Relaxed structures from a DFT study of Mn on Ga's site in GaAs (F-43m)

They can include metastable forms and reference structures, such as a clean host or a free molecule. Learned potentials proposed many of the starting structures, and made any amorphous part.

A periodic cell (As128Ga127Mn, charge -1, net moment 5 μB), relaxed in HSE06:
256
Lattice="-11.3671 11.3671 11.3671 11.3671 -11.3671 11.3671 11.3671 11.3671 -11.3671" pbc="T T T"
Ga 11.399 8.522 -8.521
Ga 8.521 11.398 -8.522
As 7.108 7.108 -7.109
As 12.79 7.087 -7.087
As 9.948 9.948 -7.117
As 7.087 12.79 -7.087
Ga 5.688 5.688 -5.689
Ga 11.371 5.674 -5.675
Ga 8.533 8.534 -5.694
Ga 5.674 11.371 -5.674
As 7.108 4.266 -4.266
As 12.789 4.255 -4.255
As 4.266 7.109 -4.266
As 9.947 7.106 -4.266
As 7.106 9.947 -4.266
As 4.254 12.789 -4.255
Ga 5.684 2.846 -2.847
Ga 11.367 2.837 -2.837
Ga 17.06 2.833 -2.833
Ga 2.846 5.685 -2.846
Ga 8.528 5.687 -2.845
Ga 14.211 5.68 -2.839
Ga 5.687 8.528 -2.845
Ga 11.369 8.526 -2.846
Ga 2.837 11.368 -2.837
Ga 8.526 11.369 -2.846
Ga 5.68 14.212 -2.839
Ga 2.833 17.061 -2.833
As 1.452 1.453 -1.453
As 7.1 1.421 -1.421
As 12.79 1.418 -1.418
As 18.484 1.419 -1.419
As 4.28 4.28 -1.423
As 9.945 4.262 -1.421
As 15.632 4.261 -1.42
As 1.42 7.1 -1.421
As 7.112 7.112 -1.422
As 12.787 7.105 -1.422
As 4.262 9.946 -1.421
As 9.948 9.948 -1.423
As 1.418 12.79 -1.418
As 7.104 12.788 -1.422
As 4.261 15.632 -1.42
As 1.418 18.484 -1.419
Mn 0 0.001 0
Ga 5.671 0 0
Ga 11.367 0 0
Ga 17.063 0 0
Ga 2.845 2.846 -0.032
Ga 8.521 2.841 -0.002
Ga 14.212 2.841 0.002
Ga 0 5.672 0
Ga 5.692 5.693 -0.004
Ga 11.367 5.683 0
Ga 2.841 8.522 -0.002
Ga 8.53 8.53 -0.001
Ga 0 11.367 0
Ga 5.683 11.367 0
Ga 2.841 14.213 0.002
Ga 0 17.063 0
As 7.1 -1.421 1.421
As 12.79 -1.418 1.418
As 18.484 -1.419 1.418
As 4.25 1.419 1.419
As 9.943 1.418 1.418
As 15.634 1.421 1.421
As 1.418 4.25 1.418
As 7.101 4.261 1.42
As 12.788 4.262 1.421
As -1.421 7.1 1.421
As 4.261 7.102 1.42
As 9.946 7.105 1.421
As 1.418 9.944 1.418
As 7.104 9.946 1.421
As -1.419 12.79 1.419
As 4.262 12.788 1.421
As 1.421 15.634 1.421
As -1.419 18.484 1.419
As 1.452 -1.452 1.452
As -1.453 1.453 1.452
Ga 5.684 -2.846 2.846
Ga 11.367 -2.837 2.837
Ga 17.06 -2.833 2.833
Ga 2.845 -0.031 2.845
Ga 8.521 -0.002 2.841
Ga 14.212 0.002 2.841
Ga -0.032 2.846 2.845
Ga 5.673 2.834 2.833
Ga 11.366 2.837 2.837
Ga 17.049 2.846 2.846
Ga -2.847 5.685 2.846
Ga 2.833 5.674 2.833
Ga 8.522 5.68 2.839
Ga 14.205 5.687 2.845
Ga -0.003 8.521 2.841
Ga 5.68 8.523 2.839
Ga 11.364 8.526 2.846
Ga -2.837 11.367 2.837
Ga 2.837 11.366 2.837
Ga 8.526 11.365 2.846
Ga 0.002 14.213 2.841
Ga 5.687 14.206 2.844
Ga 2.846 17.05 2.846
Ga -2.833 17.061 2.833
As 1.418 1.419 4.25
As 7.108 -4.266 4.266
As 12.789 -4.255 4.255
As 4.279 -1.423 4.28
As 9.945 -1.421 4.262
As 15.632 -1.42 4.261
As 7.101 1.42 4.261
As 12.788 1.421 4.262
As -1.424 4.28 4.28
As 4.258 4.259 4.259
As 9.945 4.255 4.255
As 15.625 4.266 4.266
As -4.267 7.109 4.266
As 1.419 7.102 4.261
As 7.101 7.101 4.259
As 12.786 7.106 4.265
As -1.421 9.945 4.262
As 4.255 9.945 4.255
As 9.946 9.946 4.267
As -4.255 12.789 4.255
As 1.421 12.788 4.262
As 7.106 12.787 4.265
As -1.42 15.632 4.261
As 4.266 15.625 4.266
Ga 5.688 -5.688 5.688
Ga 11.371 -5.674 5.674
Ga 2.846 -2.847 5.684
Ga 8.528 -2.845 5.687
Ga 14.211 -2.838 5.68
Ga 0 0 5.671
Ga 5.692 -0.004 5.692
Ga 11.367 0 5.683
Ga -2.847 2.846 5.684
Ga 2.833 2.833 5.674
Ga 8.522 2.839 5.68
Ga 14.205 2.845 5.687
Ga -5.689 5.689 5.689
Ga -0.004 5.693 5.693
Ga 5.678 5.678 5.678
Ga 11.362 5.675 5.675
Ga -2.845 8.528 5.687
Ga 2.838 8.523 5.68
Ga 8.52 8.521 5.683
Ga -5.675 11.371 5.675
Ga 0 11.367 5.683
Ga 5.674 11.363 5.674
Ga -2.839 14.212 5.68
Ga 2.844 14.206 5.687
As 7.108 -7.108 7.108
As 12.79 -7.087 7.087
As 4.265 -4.266 7.108
As 9.947 -4.265 7.106
As 1.42 -1.421 7.1
As 7.112 -1.422 7.112
As 12.787 -1.421 7.104
As -1.421 1.421 7.1
As 4.261 1.42 7.101
As 9.946 1.422 7.105
As -4.267 4.266 7.109
As 1.419 4.261 7.102
As 7.101 4.258 7.101
As 12.786 4.266 7.106
As -7.109 7.108 7.108
As -1.423 7.112 7.112
As 4.258 7.101 7.101
As 9.944 7.088 7.088
As -4.266 9.947 7.106
As 1.421 9.946 7.105
As 7.087 9.944 7.087
As -7.088 12.79 7.087
As -1.422 12.788 7.105
As 4.265 12.787 7.106
Ga 11.398 -8.521 8.521
Ga 8.533 -5.693 8.534
Ga 5.686 -2.844 8.528
Ga 11.369 -2.845 8.526
Ga 2.841 -0.002 8.521
Ga 8.529 0 8.53
Ga -0.003 2.841 8.521
Ga 5.68 2.839 8.522
Ga 11.365 2.846 8.526
Ga -2.845 5.687 8.528
Ga 2.839 5.68 8.522
Ga 8.521 5.683 8.521
Ga -5.694 8.534 8.534
Ga -0.001 8.53 8.53
Ga 5.683 8.521 8.521
Ga 11.335 8.522 8.522
Ga 8.522 11.336 8.522
Ga -8.522 11.398 8.522
Ga -2.846 11.369 8.526
Ga 2.845 11.365 8.526
As 9.948 -7.117 9.948
As 7.106 -4.265 9.947
As 4.262 -1.421 9.946
As 9.948 -1.423 9.948
As 1.418 1.418 9.943
As 7.104 1.421 9.946
As -1.421 4.262 9.945
As 4.254 4.255 9.945
As 9.946 4.267 9.946
As -4.266 7.106 9.947
As 1.421 7.104 9.946
As 7.087 7.087 9.944
As -7.117 9.948 9.948
As -1.424 9.948 9.949
As 4.267 9.946 9.946
As 9.915 9.915 9.915
Ga 8.522 8.522 11.335
Ga 8.521 -8.521 11.398
Ga 5.674 -5.674 11.371
Ga 2.836 -2.837 11.367
Ga 8.525 -2.846 11.369
Ga -0.001 0 11.367
Ga 5.683 0 11.367
Ga -2.837 2.837 11.367
Ga 2.836 2.837 11.366
Ga 8.526 2.846 11.365
Ga -5.675 5.674 11.371
Ga -0.001 5.683 11.367
Ga 5.674 5.674 11.363
Ga -8.522 8.522 11.398
Ga -2.846 8.526 11.369
Ga 2.845 8.526 11.365
As 7.087 -7.087 12.79
As 4.254 -4.255 12.789
As 1.418 -1.418 12.79
As 7.104 -1.421 12.788
As -1.419 1.419 12.79
As 4.262 1.421 12.788
As -4.255 4.255 12.789
As 1.421 4.263 12.788
As 7.106 4.265 12.787
As -7.087 7.087 12.79
As -1.422 7.105 12.788
As 4.265 7.106 12.787
Ga 5.679 -2.838 14.212
Ga 2.841 0.002 14.213
Ga 0.002 2.841 14.213
Ga 5.687 2.845 14.206
Ga -2.839 5.68 14.211
Ga 2.844 5.687 14.205
As 4.26 -1.42 15.633
As 1.421 1.421 15.634
As -1.42 4.261 15.632
As 4.266 4.266 15.625
Ga 2.846 2.847 17.05
Ga 2.833 -2.833 17.061
Ga 0 0 17.063
Ga -2.834 2.834 17.06
As 1.418 -1.419 18.484
As -1.419 1.419 18.484

A periodic cell (As128Ga127Mn, charge -1, net moment 5 μB), relaxed in DD-r2SCAN (8.6% exact exchange):
256
Lattice="-11.3152 11.3152 11.3152 11.3152 -11.3152 11.3152 11.3152 11.3152 -11.3152" pbc="T T T"
Ga 11.346 8.484 -8.483
Ga 8.483 11.346 -8.484
As 7.075 7.076 -7.076
As 12.731 7.055 -7.055
As 9.903 9.903 -7.084
As 7.055 12.731 -7.055
Ga 5.662 5.663 -5.662
Ga 8.494 8.495 -5.667
Ga 11.319 5.649 -5.649
Ga 5.648 11.32 -5.649
As 7.076 4.247 -4.246
As 12.73 4.235 -4.235
As 4.246 7.076 -4.246
As 9.901 7.074 -4.246
As 7.073 9.902 -4.246
As 4.235 12.731 -4.235
Ga 5.658 2.834 -2.833
Ga 11.315 2.824 -2.824
Ga 16.982 2.82 -2.82
Ga 2.833 5.658 -2.833
Ga 8.489 5.661 -2.831
Ga 14.146 5.654 -2.825
Ga 5.66 8.49 -2.831
Ga 11.317 8.487 -2.832
Ga 2.824 11.316 -2.824
Ga 8.486 11.317 -2.832
Ga 5.654 14.147 -2.825
Ga 2.82 16.983 -2.82
As 1.442 1.442 -1.442
As 7.067 1.414 -1.414
As 12.731 1.412 -1.412
As 18.399 1.412 -1.412
As 9.9 4.243 -1.414
As 15.561 4.242 -1.413
As 4.259 4.26 -1.416
As 1.414 7.068 -1.414
As 7.079 7.08 -1.416
As 12.729 7.072 -1.415
As 4.242 9.9 -1.414
As 9.903 9.903 -1.417
As 1.411 12.732 -1.412
As 7.072 12.73 -1.415
As 4.241 15.561 -1.413
As 1.411 18.4 -1.412
Mn 0 0 0
Ga 5.645 0 0
Ga 11.315 0 0
Ga 16.984 0 0
Ga 2.831 2.832 -0.031
Ga 8.482 2.828 -0.002
Ga 14.147 2.828 0.002
Ga -0.001 5.646 0
Ga 5.666 5.666 -0.004
Ga 11.315 5.658 0
Ga 2.827 8.483 -0.002
Ga 8.49 8.491 0
Ga -0.001 11.315 0
Ga 5.657 11.315 0
Ga 2.828 14.148 0.002
Ga -0.001 16.985 0
As 1.442 -1.442 1.443
As 7.067 -1.414 1.415
As 12.731 -1.412 1.412
As 18.399 -1.412 1.412
As -1.443 1.442 1.442
As 4.23 1.412 1.412
As 9.898 1.412 1.412
As 15.562 1.414 1.415
As 1.411 4.231 1.412
As 7.068 4.242 1.414
As 12.729 4.243 1.415
As -1.415 7.068 1.415
As 4.241 7.069 1.414
As 9.9 7.072 1.415
As 1.411 9.898 1.412
As 7.072 9.901 1.415
As -1.413 12.732 1.412
As 4.242 12.73 1.415
As 1.414 15.563 1.415
As -1.413 18.4 1.412
Ga 5.658 -2.833 2.834
Ga 11.315 -2.824 2.824
Ga 16.982 -2.82 2.821
Ga 2.831 -0.031 2.832
Ga 8.482 -0.002 2.828
Ga 14.147 0.002 2.828
Ga -0.032 2.831 2.832
Ga 5.647 2.82 2.821
Ga 11.314 2.824 2.825
Ga 16.972 2.833 2.834
Ga 2.82 5.648 2.821
Ga -2.834 5.658 2.834
Ga 8.483 5.654 2.826
Ga 14.14 5.661 2.832
Ga -0.003 8.483 2.828
Ga 5.653 8.484 2.826
Ga 11.312 8.487 2.833
Ga -2.825 11.316 2.824
Ga 2.824 11.315 2.824
Ga 8.486 11.313 2.833
Ga 0.002 14.148 2.828
Ga 5.66 14.141 2.832
Ga -2.821 16.983 2.821
Ga 2.833 16.972 2.834
As 7.076 -4.246 4.247
As 12.73 -4.235 4.236
As 9.9 -1.414 4.243
As 15.561 -1.413 4.242
As 1.411 1.412 4.231
As 7.068 1.413 4.242
As 12.729 1.414 4.243
As 4.238 4.239 4.239
As 9.899 4.236 4.236
As 15.554 4.247 4.247
As -4.247 7.076 4.247
As 1.413 7.069 4.242
As 7.068 7.069 4.239
As 12.728 7.074 4.246
As -1.415 9.9 4.243
As 4.235 9.899 4.236
As 9.9 9.901 4.248
As -4.236 12.731 4.236
As 1.414 12.73 4.243
As 7.073 12.728 4.246
As -1.414 15.561 4.242
As 4.246 15.554 4.247
As 4.259 -1.416 4.26
As -1.417 4.26 4.26
Ga 11.319 -5.649 5.649
Ga -0.001 0 5.646
Ga 2.82 2.82 5.648
Ga 11.31 5.649 5.649
Ga -5.649 11.32 5.649
Ga 5.648 11.311 5.649
Ga 5.662 -5.662 5.663
Ga 2.833 -2.833 5.659
Ga 8.489 -2.831 5.661
Ga 14.146 -2.826 5.654
Ga 5.666 -0.004 5.667
Ga 11.315 0 5.658
Ga -2.834 2.833 5.658
Ga 8.483 2.826 5.654
Ga 14.14 2.832 5.661
Ga -5.663 5.662 5.663
Ga -0.005 5.666 5.667
Ga 5.652 5.653 5.653
Ga -2.832 8.489 5.661
Ga 2.825 8.484 5.654
Ga 8.481 8.482 5.657
Ga -0.001 11.315 5.658
Ga -2.826 14.147 5.654
Ga 2.831 14.141 5.661
As 7.075 -7.076 7.076
As 12.731 -7.055 7.056
As 4.246 -4.247 7.077
As 9.901 -4.246 7.074
As 1.414 -1.414 7.068
As 7.079 -1.416 7.08
As 12.729 -1.415 7.072
As -1.415 1.414 7.068
As 4.241 1.413 7.069
As 9.9 1.415 7.073
As -4.247 4.247 7.076
As 1.413 4.241 7.069
As 7.068 4.239 7.069
As 12.728 4.246 7.074
As -7.077 7.076 7.076
As -1.416 7.08 7.08
As 4.238 7.069 7.069
As 9.898 7.056 7.056
As -4.247 9.902 7.074
As 1.414 9.901 7.072
As 7.055 9.899 7.056
As -7.056 12.732 7.056
As -1.416 12.73 7.072
As 4.245 12.728 7.074
Ga 11.346 -8.484 8.484
Ga 8.494 -5.667 8.495
Ga 5.66 -2.832 8.49
Ga 11.317 -2.833 8.487
Ga 2.827 -0.002 8.483
Ga 8.49 -0.001 8.491
Ga -0.003 2.828 8.483
Ga 5.654 2.826 8.484
Ga 11.312 2.833 8.487
Ga -2.832 5.661 8.49
Ga 2.825 5.654 8.484
Ga 8.481 5.657 8.482
Ga -5.668 8.495 8.495
Ga -0.001 8.491 8.491
Ga 5.656 8.482 8.482
Ga 11.283 8.484 8.484
Ga -8.484 11.346 8.484
Ga -2.833 11.317 8.487
Ga 2.832 11.313 8.487
Ga 8.483 11.284 8.484
As 9.903 -7.085 9.903
As 7.073 -4.246 9.902
As 4.242 -1.414 9.901
As 9.903 -1.417 9.904
As 1.411 1.412 9.899
As 7.072 1.415 9.901
As -1.415 4.243 9.901
As 4.235 4.236 9.9
As 9.9 4.248 9.901
As -4.247 7.074 9.902
As 1.414 7.072 9.901
As 7.055 7.056 9.899
As -7.085 9.903 9.903
As -1.417 9.903 9.903
As 4.247 9.901 9.901
As 9.872 9.873 9.873
Ga 8.483 -8.484 11.346
Ga 5.648 -5.649 11.32
Ga 2.824 -2.824 11.316
Ga 8.486 -2.833 11.318
Ga -0.001 0 11.315
Ga 5.657 0 11.315
Ga -2.825 2.824 11.316
Ga 2.824 2.824 11.315
Ga 8.487 2.833 11.313
Ga -5.649 5.649 11.32
Ga 5.648 5.649 11.311
Ga -0.001 5.658 11.315
Ga -8.484 8.484 11.347
Ga -2.833 8.487 11.318
Ga 2.832 8.487 11.313
Ga 8.483 8.484 11.284
As 7.055 -7.056 12.732
As 4.235 -4.235 12.731
As 1.411 -1.412 12.732
As 7.072 -1.415 12.73
As -1.413 1.412 12.732
As 4.242 1.414 12.73
As -4.236 4.236 12.731
As 1.414 4.243 12.73
As 7.073 4.246 12.729
As -7.056 7.056 12.732
As -1.415 7.072 12.73
As 4.245 7.074 12.729
Ga 5.654 -2.826 14.147
Ga 2.828 0.002 14.148
Ga 0.002 2.828 14.148
Ga 5.66 2.832 14.141
Ga -2.826 5.654 14.147
Ga 2.831 5.661 14.141
As 4.241 -1.413 15.561
As 1.414 1.415 15.563
As -1.414 4.242 15.562
As 4.246 4.247 15.554
Ga 2.82 -2.82 16.983
Ga -0.001 0 16.985
Ga -2.821 2.82 16.983
Ga 2.833 2.834 16.972
As 1.411 -1.412 18.4
As -1.413 1.412 18.4

A periodic cell (As128Ga127Mn, net moment 4 μB), relaxed in r2SCAN:
256
Lattice="-11.3358 11.3358 11.3358 11.3358 -11.3358 11.3358 11.3358 11.3358 -11.3358" pbc="T T T"
As 9.923 9.923 -7.112
Ga 5.669 5.669 -5.67
Ga 8.508 8.508 -5.685
As 7.09 4.255 -4.254
As 12.752 4.251 -4.252
As 4.254 7.09 -4.254
As 9.92 7.09 -4.26
As 7.09 9.921 -4.26
As 4.251 12.752 -4.252
Ga 5.674 2.839 -2.834
Ga 11.335 2.835 -2.834
Ga 16.999 2.835 -2.83
Ga 2.838 5.674 -2.834
Ga 8.506 5.674 -2.839
Ga 14.166 5.671 -2.836
Ga 5.673 8.506 -2.839
Ga 11.336 8.505 -2.841
Ga 2.835 11.335 -2.834
Ga 8.505 11.337 -2.841
Ga 5.671 14.166 -2.836
Ga 2.835 17 -2.83
As 1.447 1.448 -1.391
As 7.088 1.419 -1.416
As 12.752 1.418 -1.416
As 18.416 1.423 -1.411
As 4.279 4.279 -1.421
As 9.92 4.255 -1.419
As 15.581 4.256 -1.417
As 1.419 7.088 -1.416
As 7.097 7.098 -1.42
As 12.75 7.089 -1.419
As 4.255 9.921 -1.419
As 9.922 9.923 -1.421
As 1.418 12.752 -1.416
As 7.089 12.75 -1.419
As 4.256 15.581 -1.417
As 1.422 18.416 -1.411
Mn -0.001 0 0
Ga 5.67 0 0
Ga 11.335 0 0
Ga 17 0 0
Ga 8.504 2.838 -0.001
Ga 14.167 2.838 0.001
Ga 2.863 2.864 -0.016
Ga -0.001 5.671 0
Ga 5.686 5.686 0.001
Ga 11.335 5.673 0
Ga 2.837 8.504 -0.001
Ga 8.509 8.51 0
Ga -0.001 11.336 0
Ga 5.672 11.336 0
Ga 2.837 14.167 0.001
Ga 0 17.001 0
As 12.752 -1.418 1.417
As 4.255 1.423 1.412
As 9.919 1.418 1.417
As 15.583 1.419 1.417
As 1.422 4.255 1.412
As 7.09 4.256 1.418
As 12.75 4.255 1.419
As 4.256 7.09 1.418
As 9.921 7.089 1.42
As 1.418 9.919 1.417
As 7.089 9.921 1.42
As -1.419 12.752 1.417
As 4.255 12.751 1.419
As 1.419 15.583 1.417
Ga 11.335 -2.835 2.834
Ga 2.835 -0.014 2.81
Ga 8.503 -0.001 2.833
Ga 14.168 0.001 2.833
Ga 19.836 0.014 2.81
Ga -0.015 2.835 2.81
Ga 5.671 2.835 2.83
Ga 11.336 2.835 2.834
Ga 16.997 2.839 2.835
Ga 2.835 5.672 2.83
Ga 8.505 5.671 2.837
Ga 14.165 5.674 2.839
Ga -0.002 8.503 2.833
Ga 5.671 8.505 2.837
Ga 11.334 8.505 2.841
Ga -2.836 11.335 2.834
Ga 2.835 11.337 2.834
Ga 8.505 11.335 2.841
Ga 0 14.168 2.833
Ga 5.673 14.165 2.839
Ga 2.838 16.997 2.835
Ga 0.014 19.837 2.81
As 4.256 -1.419 4.246
As 15.584 -1.417 4.248
As 1.412 1.412 4.224
As 7.086 1.417 4.248
As 18.415 1.419 4.246
As -1.419 4.256 4.246
As 4.25 4.251 4.246
As 1.416 7.087 4.248
As -1.418 15.585 4.248
As 1.418 18.415 4.246
As 7.09 -4.255 4.255
As 12.752 -4.251 4.253
As 9.919 -1.417 4.251
As 12.751 1.417 4.251
As 9.919 4.251 4.253
As 15.581 4.255 4.255
As -4.255 7.09 4.254
As 7.086 7.086 4.255
As 12.75 7.09 4.261
As -1.418 9.92 4.251
As 4.251 9.919 4.253
As 9.92 9.921 4.262
As -4.252 12.752 4.253
As 1.417 12.752 4.251
As 7.089 12.751 4.261
As 4.254 15.581 4.254
Ga -0.001 0 5.649
Ga 5.669 -5.669 5.67
Ga 11.335 -5.667 5.672
Ga 2.832 -2.833 5.659
Ga 8.503 -2.833 5.669
Ga 14.169 -2.832 5.667
Ga 5.669 0.001 5.664
Ga 11.335 0 5.668
Ga 17.002 -0.001 5.664
Ga -2.834 2.833 5.659
Ga 2.827 2.828 5.651
Ga 8.502 2.832 5.667
Ga 14.168 2.833 5.669
Ga -5.67 5.669 5.67
Ga 0 5.669 5.664
Ga 5.666 5.667 5.666
Ga 11.336 5.667 5.672
Ga -2.834 8.503 5.669
Ga 2.832 8.502 5.667
Ga 8.502 8.503 5.677
Ga -5.667 11.335 5.672
Ga -0.001 11.336 5.668
Ga 5.666 11.336 5.672
Ga -2.833 14.169 5.667
Ga 2.833 14.168 5.669
Ga -0.001 17.002 5.664
As 7.084 -7.085 7.091
As 12.754 -7.08 7.09
As 4.249 -4.25 7.082
As 9.918 -4.249 7.088
As 1.415 -1.415 7.074
As 7.084 -1.416 7.084
As 12.753 -1.416 7.085
As -1.416 1.415 7.074
As 4.245 1.415 7.075
As 9.918 1.416 7.085
As -4.25 4.249 7.082
As 1.414 4.246 7.075
As 7.081 4.246 7.082
As 12.752 4.249 7.088
As -7.086 7.085 7.091
As -1.417 7.085 7.084
As 4.245 7.081 7.082
As 9.917 7.08 7.09
As -4.25 9.919 7.088
As 1.415 9.919 7.085
As 7.079 9.917 7.09
As -7.08 12.754 7.09
As -1.416 12.753 7.085
As 4.248 12.753 7.088
Ga 11.349 -8.501 8.526
Ga 8.5 -5.664 8.506
Ga 5.664 -2.83 8.5
Ga 11.336 -2.832 8.503
Ga 2.83 -0.001 8.495
Ga 8.5 0.001 8.502
Ga -0.001 2.831 8.495
Ga 5.661 2.829 8.497
Ga 11.334 2.832 8.503
Ga -2.831 5.664 8.5
Ga 2.829 5.662 8.497
Ga 8.496 5.661 8.502
Ga -5.665 8.5 8.506
Ga 0 8.501 8.502
Ga 5.661 8.497 8.501
Ga 11.321 8.501 8.526
Ga -8.502 11.349 8.526
Ga -2.833 11.337 8.503
Ga 2.832 11.335 8.503
Ga 8.5 11.322 8.526
As 9.912 -7.08 9.925
As 7.079 -4.246 9.919
As 4.246 -1.415 9.917
As 9.917 -1.416 9.92
As 1.413 1.413 9.915
As 7.08 1.415 9.917
As -1.415 4.246 9.916
As 4.238 4.238 9.915
As 9.916 4.247 9.92
As -4.246 7.08 9.919
As 1.415 7.08 9.917
As 7.056 7.057 9.915
As -7.081 9.913 9.925
As -1.417 9.918 9.92
As 4.247 9.917 9.92
As 9.888 9.889 9.945
Ga 5.649 -5.649 11.335
Ga 2.825 -2.826 11.336
Ga 8.497 -2.832 11.337
Ga -0.001 0 11.336
Ga 5.663 0 11.336
Ga -2.826 2.826 11.336
Ga 2.825 2.826 11.336
Ga 8.497 2.832 11.335
Ga -5.65 5.649 11.336
Ga 5.649 5.65 11.337
Ga -0.001 5.663 11.336
Ga -2.832 8.498 11.337
Ga 2.831 8.498 11.335
Ga 8.471 8.472 11.32
Ga 8.471 -8.472 11.352
Ga -8.472 8.472 11.352
As 9.888 -9.888 12.727
As 9.912 7.081 12.747
As -9.889 9.889 12.727
As 7.08 9.913 12.747
As 7.056 -7.056 12.757
As 4.237 -4.238 12.757
As 9.916 -4.247 12.752
As 1.413 -1.413 12.757
As 7.08 -1.415 12.755
As -1.414 1.413 12.757
As 4.246 1.415 12.756
As -4.239 4.238 12.757
As 1.414 4.246 12.756
As 7.079 4.246 12.754
As -7.057 7.056 12.757
As -1.416 7.08 12.755
As 4.245 7.08 12.754
As -4.248 9.917 12.753
Ga 8.496 -5.661 14.171
Ga 5.661 -2.829 14.175
Ga 2.83 0.001 14.177
Ga 0 2.831 14.177
Ga 5.664 2.83 14.173
Ga -2.83 5.662 14.175
Ga 2.83 5.664 14.173
Ga 8.5 5.664 14.166
Ga -5.662 8.497 14.171
Ga 5.664 8.501 14.166
As 4.245 -1.415 15.597
As 1.414 1.415 15.598
As -1.416 4.246 15.597
As 4.249 4.25 15.59
As 7.085 7.085 15.581
Ga 2.827 -2.828 17.021
Ga -0.001 0 17.023
Ga -2.828 2.828 17.021
Ga 2.832 2.833 17.013
As 1.412 -1.413 18.448
As -1.413 1.413 18.448
